Relaxed surfaces of KBeAlAsP (Imm2)

Miller indices refer to the conventional cell with roughly a = 3.8 Å, b = 3.8 Å, c = 14.0 Å. A slab's termination, or an adsorbate's site, needn't be the most stable one. Unless it was free, the lattice is the bulk crystal's, which may come from another functional.

A (001) slab (4 Al, 4 As, 4 Be, 4 K and 4 P atoms), relaxed in r2SCAN+rVV10 with the first 6 atoms held:
20
Lattice="5.4438 0 0 0.0147 5.4438 0 0 0 29.5575" pbc="T T F"
P 0 0 12.704
P 2.729 2.722 12.704
K 2.722 0 14.779
K 0.007 2.722 14.779
As 0 0 16.901
As 2.729 2.722 16.901
K 0 0 8.235
As 2.722 0 9.901
As 0.007 2.722 9.901
Be 1.376 1.372 11.358
Al 4.079 1.369 11.357
Al 1.38 4.075 11.357
Be 4.083 4.072 11.358
Al 1.355 1.351 18.357
Be 4.096 1.351 18.366
Be 1.362 4.093 18.366
Al 4.104 4.093 18.357
P 2.722 0 19.704
P 0.007 2.722 19.704
K 2.729 2.722 21.36

A (100) slab (6 Al, 6 As, 6 Be, 6 K and 6 P atoms), relaxed in r2SCAN+rVV10 with the first 10 atoms held:
30
Lattice="3.8441 0 0 0 13.9975 0 0 0 25.1963" pbc="T T F"
K 0 0.014 11.635
Be 1.922 3.431 11.635
As 0 4.891 11.635
P 0 9.087 11.635
Al 1.922 10.436 11.635
P 1.922 2.089 13.562
Al 0 3.437 13.562
K 1.922 7.013 13.562
Be 0 10.43 13.562
As 1.922 11.89 13.562
As 0 4.192 7.443
P 0 9 7.869
K 0 0.222 7.96
Al 1.922 10.164 7.985
Be 1.922 3.314 8.084
K 1.922 6.615 9.186
As 1.922 11.906 9.61
Al 0 3.355 9.717
Be 0 10.377 9.751
P 1.922 1.981 9.897
P 0 8.98 15.299
Be 1.922 3.379 15.445
Al 1.922 10.354 15.48
As 0 4.907 15.586
K 0 13.614 16.01
Be 0 10.313 17.113
Al 0 3.165 17.211
K 1.922 7.221 17.236
P 1.922 2.001 17.327
As 1.922 11.19 17.753

A (001) slab (2 Al, 2 As, 2 Be, 2 K and 2 P atoms), relaxed in r2SCAN+rVV10 with the first 4 atoms held:
10
Lattice="3.8441 0 0 0 3.8545 0 0 0 27.4355" pbc="T T F"
K 0 0 12.657
As 1.922 1.927 14.779
Al 1.922 0 16.233
Be 0 1.927 16.239
As 0 0 7.883
Al 0 1.927 9.345
Be 1.922 0 9.422
P 1.922 1.927 10.766
P 0 0 17.604
K 1.922 1.927 19.468

A (103) slab (5 Al, 5 As, 5 Be, 5 K and 5 P atoms), relaxed in r2SCAN+rVV10 with the first 7 atoms held:
25
Lattice="3.8441 0 0 1.9221 9.0781 0 0 0 28.9361" pbc="T T F"
Be 1.922 2.645 12.241
Al 3.844 3.877 13.723
As 3.844 6.226 14.283
K 3.844 0.011 14.417
P 1.922 2.838 14.582
Be 1.922 5.1 15.213
Al 3.844 6.332 16.695
Al 1.922 8.036 7.999
As 3.844 1.301 8.24
K 1.922 4.1 8.572
P 3.844 6.979 8.598
Be 1.922 0.257 9.295
Al 3.844 1.419 10.724
As 3.844 3.756 11.275
P 1.922 0.387 11.572
K 1.922 6.603 11.575
As 3.844 8.689 17.172
P 1.922 5.263 17.496
K 3.844 2.421 17.576
Be 1.922 7.592 18.125
Al 3.844 8.825 19.626
K 3.844 4.921 20.429
P 1.922 7.724 20.385
As 1.922 1.996 20.557
Be 3.844 0.888 20.805

A (105) slab (12 Al, 12 As, 12 Be, 12 K and 12 P atoms), relaxed in r2SCAN+rVV10 with the first 22 atoms held:
60
Lattice="7.6883 0 0 1.9221 11.9097 0 0 0 29.1507" pbc="T T F"
K 3.844 6.246 12.31
K 7.688 6.246 12.31
Al 1.922 1.026 12.938
Al 5.766 1.026 12.938
As 1.922 3.439 12.895
As 5.766 3.439 12.895
P 3.844 0.233 14.029
P 7.688 0.233 14.029
Be 3.844 2.582 14.076
Be 7.688 2.582 14.076
K 3.844 9.365 14.575
K 7.688 9.365 14.575
Al 1.922 4.144 15.204
Al 5.766 4.144 15.204
As 1.922 6.558 15.16
As 5.766 6.558 15.16
P 3.844 3.352 16.295
P 7.688 3.352 16.295
Be 3.844 5.7 16.341
Be 7.688 5.7 16.341
K 1.922 0.574 16.84
K 5.766 0.574 16.84
K 1.923 11.561 7.938
As 3.872 9.039 8.255
As 7.661 9.04 8.254
Al 3.839 6.721 8.641
Al 7.694 6.723 8.639
P 1.922 5.8 9.443
P 5.767 5.827 9.452
Be 1.922 8.323 9.535
Be 5.767 8.339 9.538
K 3.846 3.064 10.211
K 7.686 3.131 10.301
As 1.924 0.346 10.57
As 5.765 0.346 10.57
Al 3.851 9.84 10.599
Al 7.681 9.84 10.599
P 1.922 9.074 11.697
P 5.766 9.075 11.708
Be 1.922 11.429 11.798
Be 5.766 11.422 11.776
As 1.922 9.693 17.292
As 5.766 9.68 17.309
Al 1.922 7.289 17.469
Al 5.766 7.277 17.511
P 3.83 6.45 18.538
P 7.702 6.449 18.538
Be 3.843 8.921 18.528
Be 7.689 8.921 18.528
K 1.927 3.612 19.021
K 5.762 3.696 19.146
Al 5.766 10.521 19.617
Al 1.922 10.568 19.588
As 3.845 1.039 19.874
As 7.687 1.073 19.886
Be 1.917 0.053 20.404
Be 5.771 0.051 20.404
P 3.836 9.724 20.634
P 7.696 9.724 20.634
K 1.921 7.309 21.213
